Relaxed surfaces of Na4Ni7O16 (P-1)

Miller indices refer to the conventional cell with roughly a = 7.3 Å, b = 7.3 Å, c = 6.9 Å, alpha = 88.3°, beta = 52.9°, gamma = 81.8°. A slab's termination, or an adsorbate's site, needn't be the most stable one. Unless it was free, the lattice is the bulk crystal's, which may come from another functional.

A (210) slab (16 Na, 28 Ni and 64 O atoms), relaxed in r2SCAN+U:
108
Lattice="6.9007 0 0 2.8775 14.9388 0 0 0 26.1416" pbc="T T F"
O 7.769 9.618 7.506
Na 5.681 10.746 7.466
O 3.531 9.787 7.755
Ni 8.912 10.84 7.885
O 7.565 12.107 7.894
O 3.104 12.443 8.096
O 6.597 0.209 8.186
Ni 8.528 13.606 8.272
O 7.144 14.789 8.396
O 3.918 2.598 8.456
Ni 5.268 1.335 8.551
O 6.321 2.927 8.705
Na 7.496 7.666 8.683
Na 1.937 0.348 8.785
Ni 4.848 4.075 8.813
O 3.426 5.208 8.852
O 5.796 5.703 9.038
Ni 4.248 6.742 9.263
O 2.811 7.828 9.398
O 5.206 8.347 9.412
Ni 3.711 9.435 9.528
O 2.271 10.623 9.664
O 4.763 11.005 9.823
Ni 3.306 12.217 9.919
O 8.704 13.217 10.001
Na 2.52 3.452 10.102
Na 7.08 11.576 10.085
O 4.416 13.604 10.212
O 5.332 1.364 10.325
O 1.072 1.691 10.524
Ni 6.482 2.716 10.546
O 5.005 3.923 10.615
O 7.48 4.344 10.866
Ni 6.019 5.486 10.92
O 6.909 7.068 11.009
O 4.51 6.573 11.057
Ni 5.473 8.143 11.311
O 3.94 9.265 11.423
O 6.432 9.707 11.587
Na 7.752 14.499 11.605
Na 2.162 7.298 11.704
Ni 4.945 10.831 11.679
O 3.485 11.98 11.787
O 5.958 12.376 11.95
Ni 4.475 13.565 12.014
O 2.612 0.162 12.228
Ni 1.168 1.327 12.314
O 3.086 14.71 12.276
O 6.621 2.494 12.392
O 2.203 2.909 12.604
Ni 7.613 4.091 12.699
O 6.073 5.062 12.698
Na 4.536 3.308 12.87
O 1.784 5.508 13.027
O 5.531 8.035 13.115
Na 2.779 10.235 13.272
O 8.142 8.481 13.443
Ni 6.603 9.452 13.442
O 5.112 10.634 13.537
O 7.595 11.049 13.75
Ni 6.147 12.216 13.827
O 4.703 13.381 13.914
O 7.106 13.772 13.866
Ni 5.717 14.917 14.128
O 1.357 1.167 14.192
O 3.83 1.563 14.354
Na 5.153 6.245 14.437
Ni 2.37 2.712 14.462
Na 9.341 13.983 14.537
O 0.883 3.836 14.555
O 3.375 4.278 14.719
Ni 1.842 5.4 14.83
O 7.306 6.475 15.132
O 2.805 6.97 15.084
Ni 8.196 8.057 15.222
O 6.736 9.199 15.275
O 2.31 9.62 15.526
Ni 7.734 10.827 15.595
O 6.243 11.852 15.618
O 8.884 12.179 15.816
O 5.777 14.878 15.93
Na 4.795 10.091 16.04
O 5.512 0.326 16.14
Na 7.136 1.967 16.057
Ni 4.009 1.326 16.222
O 2.552 2.538 16.319
O 5.044 2.92 16.478
Ni 3.604 4.108 16.613
O 2.109 5.196 16.729
O 4.504 5.714 16.743
Ni 3.067 6.801 16.879
O 1.519 7.84 17.103
O 3.889 8.335 17.29
Ni 2.467 9.468 17.328
O 7.894 10.616 17.437
Na 5.378 13.195 17.356
Na 6.72 5.877 17.458
Ni 8.948 12.208 17.591
O 3.397 10.945 17.685
O 3.049 13.693 17.745
Ni 8.565 14.876 17.87
O 4.211 1.1 18.046
O 7.619 13.334 17.956
O 6.651 1.436 18.247
Ni 5.303 2.703 18.257
O 3.784 3.756 18.387
O 6.447 3.925 18.636
Na 1.634 2.797 18.675

A (1-22) slab (20 Na, 35 Ni and 80 O atoms), relaxed in r2SCAN+U:
135
Lattice="10.2211 0 0 -2.6923 11.5756 0 0 0 27.0787" pbc="T T F"
O 3.522 0.983 7.459
O 7.076 3.744 7.703
O 8.343 6.077 7.768
O 3.129 11.039 7.785
Ni 1.408 10.956 7.853
O 1.731 9.137 8.023
Ni 8.639 4.307 8.085
Na 1.375 6.852 8.16
Na 6.774 1.515 8.307
O 9.3 2.586 8.294
O 0.309 4.709 8.3
Ni 3.472 9.373 8.396
O 3.952 7.629 8.642
Ni 0.799 2.948 8.652
O 5.278 9.727 8.664
Na 5.054 4.263 8.753
O 1.268 1.225 8.885
O 2.646 3.286 8.899
Ni 5.696 7.933 9.025
Na -1.572 10.489 9.146
Ni 3.091 1.484 9.174
O 6.231 6.25 9.176
O 7.53 8.343 9.255
O 0.612 11.235 9.37
O 4.843 1.976 9.545
Ni 8.014 6.55 9.474
O 8.506 4.798 9.814
O -0.357 6.907 9.861
Ni 0.129 5.143 10.142
O 3.296 9.695 10.14
O 7.397 0.412 10.236
Na 9.554 1.302 10.23
O 1.91 5.428 10.281
O 0.604 3.357 10.404
Ni 5.009 10.209 10.451
Ni 2.408 3.719 10.737
O 5.508 8.401 10.788
O 6.843 10.539 10.787
Na 3.023 7.322 10.87
O 2.894 1.901 11.013
O 4.187 4.065 11.085
Ni 7.329 8.761 11.072
Ni 4.69 2.23 11.332
O 7.79 6.984 11.349
Na 1.307 10.218 11.293
O -1.11 9.12 11.392
O 6.507 2.611 11.721
Ni -0.582 7.317 11.673
O 5.194 0.541 11.761
O -0.271 5.533 11.882
Ni 6.972 0.819 11.96
Na 7.797 4.657 11.961
O 1.117 7.88 12.019
O 4.75 10.619 12.234
O 8.828 1.148 12.382
O 2.236 3.935 12.548
Ni 6.598 10.948 12.649
O 3.67 6.253 12.715
Na 5.86 7.078 12.741
Ni 3.946 4.452 12.894
O 7.068 9.144 12.884
O -1.854 11.206 12.862
O 4.453 2.66 13.192
Na 1.943 1.562 13.259
O 5.793 4.777 13.264
Ni -1.352 9.515 13.257
Ni 6.261 3 13.539
O -0.818 7.69 13.485
O 0.426 9.886 13.594
O 6.729 1.223 13.815
Na 0.358 4.439 13.82
Ni 0.96 8.061 13.822
O 8.069 3.341 13.886
Ni 8.575 1.549 14.185
O 1.462 6.371 14.217
O 2.762 8.433 14.195
Na 3.969 10.498 14.338
Ni 3.231 6.628 14.43
O 6.159 11.324 14.363
O 0.064 2.066 14.531
O 3.694 4.853 14.696
O 5.08 6.957 14.845
Na 4.725 1.343 15.117
Ni 5.55 5.182 15.119
O -1.509 9.696 15.06
O 2.572 0.468 15.197
O 7.327 5.46 15.318
O 6.014 3.39 15.358
Ni 0.19 10.259 15.406
Ni 7.831 3.771 15.746
O 0.718 8.456 15.686
O 2.039 10.593 15.729
Na -1.699 7.359 15.785
O 8.334 1.935 15.994
Ni 2.5 8.815 16.007
O -0.594 4.1 16.066
Na 6.807 10.255 16.209
Ni -0.108 2.282 16.341
O 2.986 7.037 16.292
O 4.321 9.175 16.29
Ni 4.82 7.368 16.628
O 1.697 2.644 16.675
O 0.39 0.573 16.798
Na 2.967 4.699 16.849
O 5.124 5.589 16.843
Ni 2.172 0.858 16.937
O 6.533 7.882 16.939
O -0.035 10.669 17.218
O 4.015 1.203 17.265
O 7.678 4.025 17.533
Ni 1.815 11.027 17.605
O -1.004 6.341 17.709
O 2.3 9.233 17.824
Ni -0.791 4.517 17.905
Na 1.18 7.087 17.933
O 3.598 11.327 17.903
Ni 4.133 9.644 18.054
O -0.346 2.715 18.179
O 1.032 4.776 18.194
Na 7.467 1.738 18.326
Ni 1.502 3.053 18.426
O 4.551 7.85 18.414
O 5.877 9.947 18.436
Ni 6.357 8.204 18.683
O 1.991 1.292 18.779
O 3.221 3.415 18.785
Na 5.747 4.486 18.772
Na -1.767 10.724 18.919
Ni 3.882 1.693 18.993
O 8.098 8.44 19.055
Ni 8.421 6.621 19.226
O 6.7 6.537 19.293
O 1.486 11.499 19.311
O 5.446 2.257 19.376
O 9 5.018 19.62

A (213) slab (20 Na, 35 Ni and 80 O atoms), relaxed in r2SCAN+U:
135
Lattice="10.3374 0 0 -1.6908 12.8293 0 0 0 25.8454" pbc="T T F"
O 5.486 1.538 6.667
O 6.721 1.492 7.319
O 5.985 6.307 7.776
Ni 5.721 2.942 7.858
Na 0.579 1.704 7.965
O 4.334 4.159 7.968
O 8.474 6.721 8.032
O 1.587 12.057 7.984
O 2.695 2.121 8.061
Ni 3.853 0.793 8.249
O -0.694 7.35 8.307
Na 5.796 12.309 8.266
O 0.818 9.503 8.377
Ni 0.138 11.167 8.396
O -1.156 12.425 8.359
Na 1.915 7.629 8.734
Ni 6.983 7.383 8.802
O 7.311 10.759 8.795
O 6.594 4.059 8.96
Ni -0.823 9.004 9.015
Ni 5.254 5.308 9.081
O 5.56 8.621 9.091
O 4.808 2.018 9.163
Ni 3.381 3.225 9.33
O 3.803 6.494 9.332
Na 8.757 4.468 9.451
O 1.986 4.45 9.572
O -0.029 2.565 9.89
O 7.958 8.52 9.906
O -0.651 10.617 9.907
Ni 8.328 11.845 9.867
Na 2.957 10.759 9.98
O 8.667 0.324 10.069
Ni 6.526 9.794 10.146
O 6.188 6.454 10.214
O 5.214 11.124 10.268
O 4.338 4.37 10.5
Ni 4.765 7.692 10.465
O 3.269 8.714 10.575
O 2.555 2.39 10.72
Ni 2.939 5.59 10.707
Na 6.09 2.845 10.844
Ni 1.129 3.499 10.946
O 0.587 0.148 11.035
O 1.536 6.797 10.964
Ni 9.651 1.444 11.188
O -0.278 4.761 11.317
O 7.441 10.952 11.303
O 8.254 2.684 11.548
O 5.848 8.694 11.511
Ni 6.067 12.183 11.477
Na 2.742 0.375 11.721
Na -1.118 9.248 11.678
O 6.408 0.638 11.777
O 3.888 6.724 11.856
O 2.12 4.644 12.104
Ni 2.509 8.003 12.054
O 2.748 11.503 12.107
Na 7.476 6.924 12.17
O 0.333 2.531 12.319
O 1.145 9.235 12.339
Ni 0.71 5.887 12.414
O 8.793 0.507 12.609
O -0.555 7.198 12.605
Ni 9.279 3.794 12.697
Na 4.352 4.382 12.823
Ni 7.428 1.724 12.923
O 7.848 4.87 12.924
O 5.316 11.406 12.922
Na -1.525 11.895 13.022
Ni 3.885 12.482 13.148
O 6.062 2.94 13.236
O 3.382 9.079 13.241
Ni 2.117 10.39 13.431
O 4.185 0.916 13.527
O 1.682 7.042 13.507
O 0.079 4.773 13.738
Na 5.688 9.352 13.675
O 0.707 11.633 13.742
Ni 0.318 8.273 13.791
O -1.061 9.553 13.989
O 8.448 2.809 14.068
Na 1.776 3.073 14.124
Na 3.946 7.029 14.168
O 6.602 0.763 14.297
O 7.317 7.583 14.334
Ni 7.097 4.094 14.369
O 5.724 5.324 14.542
O 3.105 11.515 14.528
Ni 5.205 2.003 14.657
O 3.931 3.299 14.81
O 1.291 9.48 14.881
Ni 1.699 12.777 14.899
Na 8.765 0.602 15.002
O 1.963 1.057 15.125
Ni -0.112 10.687 15.138
O -0.442 7.563 15.271
O -1.511 11.906 15.345
Ni 8.4 8.584 15.38
O 7.951 5.153 15.577
O 6.977 9.822 15.632
Ni 6.638 6.482 15.7
O 6.189 3.123 15.777
Na -0.13 5.518 15.865
O 3.478 5.66 15.938
O 5.207 7.757 15.939
O 4.547 0.882 15.955
Ni 4.836 4.432 15.979
O 0.842 11.826 16.273
Na 4.407 11.808 16.394
Ni 1.137 0.222 16.516
O -0.975 9.783 16.513
O 10.047 1.429 16.682
Ni 3.65 7.273 16.831
O 7.605 7.656 16.755
Ni 7.911 10.969 16.765
O 6.57 12.217 16.885
Ni 6.182 8.894 17.044
O 5.854 5.517 17.05
Na 0.912 8.648 17.111
Ni 2.69 5.109 17.45
O 3.983 3.851 17.487
O 2.009 6.774 17.468
O 3.521 8.926 17.539
Ni 0.665 2.655 17.597
Na 7.369 3.967 17.579
O 1.823 1.326 17.785
O 4.691 9.555 17.814
Na 3.939 1.743 17.881
O 1.24 4.22 17.862
O -1.507 12.117 17.878
Ni 9.135 0.505 17.987
O 7.179 9.969 18.069
O 8.134 1.955 18.526
O 9.369 1.909 19.178

A (212) slab (16 Na, 28 Ni and 64 O atoms), relaxed in r2SCAN+U:
108
Lattice="6.3564 0 0 1.7213 15.375 0 0 0 26.6044" pbc="T T F"
Na 6.643 2.904 7.366
O 4.343 3.213 7.427
O 2.005 4.304 7.803
O 4.815 0.604 7.975
O 2.366 1.317 8.134
Na 2.153 13.897 8.207
Ni 3.62 4.616 8.336
O 6.174 13.35 8.269
O 4.126 15.326 8.26
Ni 3.974 10.404 8.415
O 5.753 10.552 8.529
O 3.862 12.144 8.673
Ni 4.076 2.032 8.759
O 5.347 5.143 9.044
Ni 4.706 6.968 9.038
O 6.209 7.842 9.038
Na 1.038 5.958 9.085
O 3.153 6.227 9.06
O 3.997 8.735 9.081
Ni 5.754 14.872 9.163
Ni 5.547 12.162 9.498
O 5.685 2.388 9.635
O 3.528 3.602 9.801
Ni 5.579 9.262 9.951
Na 1.617 2.47 10.142
O 3.636 0.98 10.227
O 7.375 14.879 10.152
O 7.185 12.177 10.45
O 5.146 13.671 10.519
Ni 5.189 3.954 10.584
Na 3.062 12.104 10.844
O 7.196 9.482 10.865
O 5.097 10.907 10.921
Ni 5.266 1.102 11.075
O 0.806 6.732 11.298
O 0.505 4.05 11.448
O 5.08 8.292 11.381
Na 3.16 7.07 11.478
Ni 6.811 13.74 11.479
O 4.821 5.371 11.684
O 0.556 1.359 11.811
Ni 6.754 10.987 11.814
O 4.849 2.675 11.988
Na 3.858 15.14 12.066
Ni 6.674 8.247 12.178
O 2.08 13.634 12.306
O 6.342 15.289 12.312
Ni 6.482 5.542 12.484
O 2.046 11.069 12.733
O 6.317 12.515 12.823
Ni 6.478 2.766 12.87
O 1.967 8.312 13.123
O 6.3 9.806 13.189
Na 3.672 4.266 13.286
Na 4.405 11.109 13.319
O 1.778 5.569 13.416
O 6.111 7.063 13.481
Ni 1.6 12.609 13.735
O 1.761 2.86 13.781
O 6.031 4.306 13.871
Ni 1.596 9.833 14.121
O 1.736 0.086 14.293
O 5.998 1.741 14.298
Ni 1.404 7.128 14.427
Na 4.22 0.235 14.539
O 3.229 12.7 14.616
Ni 1.324 4.388 14.791
O 7.522 14.016 14.793
O 3.256 10.004 14.92
Ni 1.267 1.635 15.125
Na 4.917 8.305 15.126
O 2.997 7.083 15.224
O 7.573 11.325 15.157
O 7.271 8.643 15.306
Ni 2.812 14.273 15.529
O 2.981 4.468 15.684
O 0.882 5.893 15.74
Na 5.016 3.271 15.76
Ni 2.888 11.421 16.02
O 2.932 1.704 16.086
O 0.892 3.198 16.155
O 4.441 14.395 16.377
O 0.703 0.496 16.452
Na 6.461 12.905 16.462
Ni 2.499 6.113 16.653
O 4.55 11.773 16.803
O 2.393 12.987 16.969
Ni 2.531 3.213 17.107
Ni 2.324 0.503 17.442
O 4.08 6.64 17.523
O 4.925 9.148 17.545
Na 7.04 9.417 17.519
O 1.869 7.533 17.566
Ni 3.372 8.407 17.567
O 2.731 10.232 17.561
Ni 4.002 13.343 17.846
O 4.215 3.231 17.932
O 2.325 4.823 18.075
Ni 4.104 4.971 18.19
O 3.951 0.049 18.344
O 1.903 2.025 18.336
Ni 4.458 10.759 18.268
Na 5.925 1.478 18.397
O 5.712 14.058 18.47
O 3.263 14.771 18.629
O 6.073 11.071 18.802
O 3.735 12.162 19.177
Na 1.434 12.471 19.238

A (2-10) slab (20 Na, 35 Ni and 80 O atoms), relaxed in r2SCAN+U:
135
Lattice="6.9007 0 0 -2.0489 16.6465 0 0 0 27.3959" pbc="T T F"
O 2.07 3.845 7.184
O -1.296 13.363 7.425
Na 0.911 12.759 7.552
O 3.146 13.916 7.579
O 3.268 6.278 7.775
Ni 1.29 2.558 8.058
Ni 4.196 12.442 8.064
O 3.779 15.059 8.119
O -0.42 15.797 8.084
O 4.75 8.493 8.431
O 2.778 11.384 8.416
Ni 2.525 4.928 8.581
Na 0.083 9.154 8.644
Ni 3.797 9.929 8.616
Na 4.925 0.597 8.67
O 2.712 1.541 8.706
O 2.394 8.734 8.717
O 5.328 11.096 8.732
Ni -1.425 14.501 8.802
O 0.261 1.281 8.865
Ni 3.565 7.397 9.226
O 3.888 3.973 9.391
Ni 1.653 0.262 9.506
O 1.388 3.654 9.504
O 0.01 13.559 9.602
O 4.43 13.181 9.725
Na 2.431 14.146 9.801
O 5.008 6.409 10.008
O 2.51 6.041 10.075
Ni 2.861 2.683 10.243
Na 0.186 5.445 10.285
O 1.097 15.993 10.285
Ni -1.135 12.137 10.398
O -1.383 15.585 10.378
O -0.685 8.763 10.712
O 4.257 1.668 10.809
O 3.65 8.295 10.85
Ni 3.995 5.08 10.876
O 1.837 1.382 11.078
Na 6.468 2.275 11.137
O 0.32 11.235 11.129
Ni 0.081 14.656 11.103
Na 2.54 10.281 11.159
O 4.813 10.969 11.432
Ni 5.141 7.531 11.479
O 2.864 3.864 11.607
O 5.507 4.317 11.558
Ni 3.296 0.478 11.796
O 1.559 13.751 11.839
O -0.929 13.301 11.896
Na 2.105 7.155 12.143
Ni -0.667 9.968 12.051
O -0.252 6.605 12.246
O 4.148 6.165 12.375
O 2.717 16.24 12.524
O 0.213 15.751 12.619
Ni 0.558 12.404 12.677
Na 4.782 15.251 12.698
O 0.838 9.074 12.804
O 5.282 8.641 12.982
Ni 5.604 5.271 13.109
O 1.957 11.404 13.247
O 6.02 1.925 13.342
O 3.374 1.403 13.375
Ni 1.713 14.827 13.365
O -0.451 11.135 13.556
Na 4.149 12.033 13.603
Ni -0.141 7.753 13.698
Na 2.47 3.472 13.793
O 0.169 4.37 13.84
Ni 4.906 0.678 14.031
O 3.245 14.102 14.021
O 4.662 4.101 14.149
O 0.599 13.58 14.054
Ni 1.015 10.234 14.287
O 1.337 6.864 14.414
O 5.781 6.432 14.592
Na 1.837 0.254 14.698
Ni 6.061 3.101 14.719
O 4.357 16.4 14.777
O 1.853 15.911 14.872
O 2.471 9.34 15.021
O -0.03 8.9 15.15
Ni 0.386 5.537 15.345
Na 4.514 8.35 15.253
O 0.647 2.204 15.5
O 5.06 1.754 15.557
Ni 3.323 15.027 15.6
O 1.112 11.188 15.838
O 3.755 11.641 15.789
Ni 1.478 7.975 15.917
O 1.806 4.536 15.964
Na 4.079 5.224 16.237
Ni 6.538 0.849 16.293
O 6.299 4.27 16.267
Na 0.151 13.23 16.259
O 4.782 14.123 16.318
O 2.969 7.21 16.546
Ni 2.624 10.425 16.52
O 2.362 13.837 16.587
O 0.403 6.742 16.684
Ni 0.853 3.369 16.998
O -0.948 16.567 17.018
Na -0.468 10.06 17.111
O 3.473 16.159 17.111
Ni 3.758 12.822 17.153
O 4.109 9.464 17.321
O 1.611 9.097 17.388
Na 4.188 1.359 17.595
O 2.189 2.325 17.671
O 6.609 1.946 17.794
O 5.231 11.851 17.892
Ni 4.966 15.243 17.89
O 2.731 11.532 18.005
Ni 3.054 8.108 18.169
O -0.543 14.224 18.531
Ni 1.144 1.004 18.594
O 1.291 4.409 18.663
O 4.225 6.771 18.679
O 3.907 13.965 18.69
Na 1.694 14.908 18.725
Ni 2.822 5.576 18.78
Na -0.365 6.351 18.752
Ni 4.094 10.577 18.815
O 3.841 4.122 18.98
O 1.869 7.012 18.965
O 2.841 0.446 19.277
Ni 2.423 3.063 19.332
Ni -1.571 12.947 19.338
O -1.911 16.355 19.312
O 3.351 9.228 19.621
O 3.473 1.589 19.817
Na 5.708 2.746 19.844
O 1.014 2.142 19.971
O 4.549 11.66 20.212

A (131) slab (20 Na, 35 Ni and 80 O atoms), relaxed in r2SCAN+U:
135
Lattice="6.3564 0 0 -2.6464 19.8228 0 0 0 25.6014" pbc="T T F"
O 2.564 10.003 7.349
O 0.539 7.059 7.438
Na 4.558 6.836 7.558
O 4.715 2.311 7.694
O 3.631 12.283 7.733
O -0.307 17.207 7.719
O 0.911 19.628 7.67
O -0.528 4.796 7.758
O -1.563 14.728 7.835
Ni 5.062 0.628 8.222
Ni 3.906 10.537 8.192
Ni 1.23 17.95 8.238
Ni -0.138 3.142 8.261
Ni 1.029 5.667 8.252
Ni -1.197 13.019 8.295
Ni 0.024 15.435 8.265
Na 0.677 9.168 8.399
O 0.469 13.737 8.41
Na 3.915 16.606 8.505
O 0.37 1.376 8.66
O 1.532 3.851 8.705
O 2.723 6.226 8.687
O 4.452 8.839 8.711
O -0.726 11.256 8.733
O 1.711 16.192 8.697
O 2.928 18.676 8.66
Na -1.095 19.304 8.679
Na 3.447 2.843 9.47
Na 2.103 12.792 9.608
O 3.48 10.735 9.946
O -1.74 13.099 9.989
O -0.388 15.849 9.957
O 0.854 18.173 10.02
O 4.715 0.814 10.08
O 5.869 3.301 10.055
O 0.749 5.797 10.056
O 2.125 8.322 10.084
Ni 2.443 6.567 10.436
Ni 3.819 8.974 10.415
Ni 0.01 1.518 10.526
Ni 1.185 4.05 10.517
Ni -1.2 11.456 10.509
Ni 1.26 16.367 10.497
Ni 2.525 18.886 10.521
O -2.182 19.613 10.81
O 4.111 7.212 10.904
O 1.647 2.295 10.988
O 2.83 4.75 10.964
O -0.865 9.657 11.008
O 1.818 14.725 11.034
O 2.949 17.134 10.997
Na 5.125 5.217 11.146
O 0.423 11.991 11.095
Na 4.268 14.954 11.242
Na 1.034 8.764 12.032
Na -0.533 18.708 12.139
O 5.955 1.902 12.245
O 1.913 18.975 12.238
O 0.774 4.268 12.322
O 2.066 6.754 12.324
O 3.371 9.239 12.263
O 4.676 11.674 12.319
O 0.827 16.57 12.291
O -0.392 14.124 12.482
Ni 1.216 2.48 12.806
Ni 2.45 5.001 12.831
Ni 3.723 7.444 12.797
Ni -1.323 9.911 12.801
Ni -0.013 12.379 12.805
Ni 1.259 14.822 12.77
Ni 2.494 17.343 12.795
O 4.102 5.699 13.119
O 2.883 3.252 13.31
O -0.966 8.149 13.282
O 0.339 10.584 13.338
O 1.644 13.069 13.277
O 2.936 15.555 13.28
O 1.797 0.848 13.363
O -2.245 17.921 13.356
Na 4.243 1.115 13.462
Na 2.676 11.059 13.57
Na -0.558 4.869 14.36
O 3.287 7.831 14.506
Na -1.415 14.606 14.456
O 0.761 2.689 14.605
O 1.892 5.098 14.567
O 4.575 10.166 14.594
O 0.88 15.073 14.638
O 2.063 17.528 14.613
O -0.401 12.611 14.697
O 5.892 0.21 14.791
Ni 1.185 0.936 15.08
Ni 2.45 3.456 15.104
Ni 4.91 8.367 15.093
Ni 2.525 15.773 15.084
Ni 3.7 18.305 15.075
Ni -0.109 10.849 15.186
Ni 1.267 13.256 15.165
O 1.585 11.501 15.518
O 2.961 14.025 15.545
O -2.159 16.522 15.546
O -1.006 19.009 15.522
O 2.856 1.65 15.581
O 4.097 3.974 15.644
O 5.45 6.724 15.612
O 0.23 9.088 15.656
Na 1.607 7.031 15.994
Na 0.263 16.98 16.131
Na 4.805 0.519 16.923
O 0.782 1.147 16.941
O 1.999 3.631 16.904
O 4.436 8.567 16.868
O -0.742 10.984 16.89
O 0.987 13.597 16.914
O 2.178 15.972 16.896
O 3.34 18.447 16.942
Na -0.205 3.217 17.097
O 3.241 6.086 17.191
Na 3.033 10.655 17.202
Ni 3.685 4.388 17.336
Ni 4.907 6.804 17.306
Ni 2.681 14.156 17.349
Ni 3.848 16.681 17.34
Ni 2.48 1.873 17.363
Ni -0.196 9.286 17.41
Ni -1.352 19.194 17.38
O 5.272 5.095 17.766
O 4.238 15.027 17.844
O 2.799 0.195 17.931
O 4.017 2.615 17.883
O 0.079 7.54 17.868
O -1.006 17.512 17.907
Na -0.848 12.987 18.044
O 3.171 12.764 18.164
O 1.146 9.819 18.253

A (011) slab (12 Na, 21 Ni and 48 O atoms), relaxed in r2SCAN+U with the first 30 atoms held:
81
Lattice="7.3504 0 0 -3.1237 9.4338 0 0 0 27.362" pbc="T T F"
Na 2.176 2.496 11.491
O 0.181 5.375 11.64
O -2.144 8.692 11.674
Na 6.335 2.137 11.823
O 2.7 4.732 12.104
Ni 1.627 6.308 12.196
O 0.778 7.908 12.324
O 5.348 4.042 12.609
Ni 4.294 5.574 12.689
O 3.263 7.12 12.783
O 0.613 3.256 13.164
Ni -0.455 4.844 13.242
O -1.552 6.272 13.46
Na -1.036 8.496 13.632
O 3.213 2.525 13.668
Ni 2.172 4.075 13.772
O 1.132 5.626 13.877
Na 2.256 9.088 13.912
O 5.896 1.878 14.084
Ni 4.799 3.306 14.302
O 3.732 4.894 14.38
O 1.081 1.031 14.762
Ni 0.051 2.576 14.855
O -1.004 4.108 14.935
O 3.567 0.242 15.22
Ni 2.718 1.843 15.348
O 1.645 3.418 15.44
Na -1.99 6.013 15.722
O 4.164 2.775 15.904
O 3.365 8.892 15.871
O 0.922 3.538 7.353
O 4.281 2.077 7.498
Na 0.155 8.358 7.498
O 6.879 1.358 7.928
Ni 5.739 2.937 8.103
O 5.094 4.508 8.133
O 2.159 0.642 8.396
O 0.154 3.743 8.49
Ni 1.076 2.159 8.61
O 1.638 9.251 8.928
Ni 3.699 1.415 9.067
O 2.608 2.844 9.348
Na 3.224 5.03 9.353
O 4.261 8.453 9.433
Ni 6.344 0.569 9.521
O 5.33 2.139 9.701
Na -0.966 5.66 9.765
O -0.397 7.831 9.766
Ni -1.51 9.237 10.067
O 0.539 1.357 10.212
O 2.119 6.95 10.518
Ni 1.093 8.509 10.608
O 3.162 0.597 10.73
O 4.6 6.166 10.994
Ni 3.757 7.769 11.111
O 2.682 9.332 11.196
Na 2.114 5.63 16.067
Ni 0.586 0.38 16.437
O -1.462 8.25 16.363
O -0.273 1.977 16.543
O 1.226 7.623 16.705
Ni 0.134 9.087 16.922
O 2.223 1.204 17.029
O 3.795 6.784 17.356
Ni 2.724 8.37 17.473
O 4.751 0.36 17.721
Na 5.257 2.564 17.768
O -0.94 6.034 17.881
Ni -1.988 7.583 18.038
Na 1.096 3.126 18.08
O 4.312 9.137 18.121
O 1.668 5.301 18.384
Ni 0.627 6.774 18.471
O -0.409 8.346 18.627
Ni 3.227 6.014 18.938
O 4.073 4.45 19.036
O 2.195 7.579 19.136
O -0.796 3.624 19.333
Ni -1.615 5.093 19.28
O 4.82 6.73 19.624
Na 1.155 9.398 19.908

A (121) slab (16 Na, 28 Ni and 64 O atoms), relaxed in r2SCAN+U:
108
Lattice="6.3564 0 0 0.0277 14.0962 0 0 0 28.4952" pbc="T T F"
O 4.99 5.279 7.522
O 6.204 7.513 8.017
Ni 0.096 5.717 8.233
O 0.664 3.966 8.441
Na 3.089 4.331 8.38
O 1.059 9.918 8.497
Ni 1.391 8.151 8.678
O 1.841 6.337 8.829
O 2.355 12.38 8.785
O 3.066 8.827 8.912
Ni 2.654 10.533 9.039
O 3.56 0.685 9.16
Na 0.2 11.661 9.45
Ni 3.891 13.019 9.428
O 4.763 3.143 9.594
O 4.351 11.205 9.594
Ni 5.081 1.385 9.829
Na 4.695 7.71 9.931
O 6.055 5.614 9.989
O 5.595 13.656 9.964
Na 1.564 0.142 10.108
Ni 0.056 3.794 10.135
O 0.415 2.005 10.36
O 0.841 7.951 10.363
Ni 1.384 6.248 10.614
O 1.732 4.386 10.818
O 2.241 10.687 10.775
O 3.514 12.961 11.217
O 3.014 6.688 11.263
Ni 3.893 11.096 11.399
Na 3.663 3.333 11.631
O 4.748 1.272 11.687
O 4.43 9.385 11.666
Ni 5.196 13.563 11.838
Na 0.519 9.601 11.89
O 5.985 3.734 12.018
O 5.587 11.75 12.026
O 0.469 0.115 12.238
Ni 0.052 1.887 12.241
O 0.916 6.149 12.437
Ni 1.297 4.337 12.63
O 1.704 2.523 12.836
Ni 2.58 6.792 13.012
O 2.194 8.563 12.984
O 2.954 4.931 13.244
O 3.446 11.016 13.198
Ni 3.851 9.211 13.39
Na 2.108 13.101 13.424
Na 5.281 5.414 13.488
O 4.571 13.379 13.54
O 4.226 7.404 13.602
Ni 5.125 11.672 13.838
O 5.997 1.967 14
O 5.528 9.824 14.04
O 0.856 4.273 14.455
O 0.387 12.13 14.495
Ni 1.259 2.424 14.657
O 2.158 6.692 14.893
O 1.813 0.718 14.955
Na 1.103 8.682 15.007
Na 4.276 0.995 15.072
Ni 2.533 4.885 15.105
O 2.938 3.08 15.297
O 3.43 9.165 15.251
O 4.19 5.533 15.511
Ni 3.804 7.305 15.483
O 4.68 11.573 15.659
Ni 5.088 9.759 15.865
O 5.468 7.947 16.058
Ni 6.333 12.209 16.254
O 5.915 13.981 16.257
O 0.797 2.346 16.469
O 0.399 10.362 16.477
Na 5.865 4.495 16.605
Ni 1.188 0.533 16.657
O 1.955 4.712 16.829
O 1.636 12.824 16.808
Na 2.721 10.763 16.864
Ni 2.491 3 17.096
O 3.37 7.408 17.233
O 2.87 1.135 17.278
O 4.143 3.41 17.72
O 4.652 9.71 17.678
Ni 5 7.849 17.881
O 5.543 6.145 18.132
O 5.969 12.091 18.135
Ni 6.328 10.302 18.36
Na 4.82 13.954 18.387
O 0.789 0.44 18.531
O 0.329 8.482 18.506
Na 1.689 6.386 18.564
Ni 1.303 12.711 18.666
O 2.033 2.891 18.902
O 1.621 10.953 18.901
Na 6.184 2.435 19.045
Ni 2.493 1.077 19.067
O 2.824 13.411 19.335
Ni 3.73 3.563 19.456
O 3.318 5.269 19.583
O 4.03 1.716 19.71
O 4.543 7.76 19.666
Ni 4.993 5.945 19.817
O 5.325 4.179 19.998
Na 3.295 9.766 20.115
O 5.72 10.131 20.055
Ni 6.289 8.379 20.262
O 0.18 6.584 20.479
O 1.394 8.818 20.973
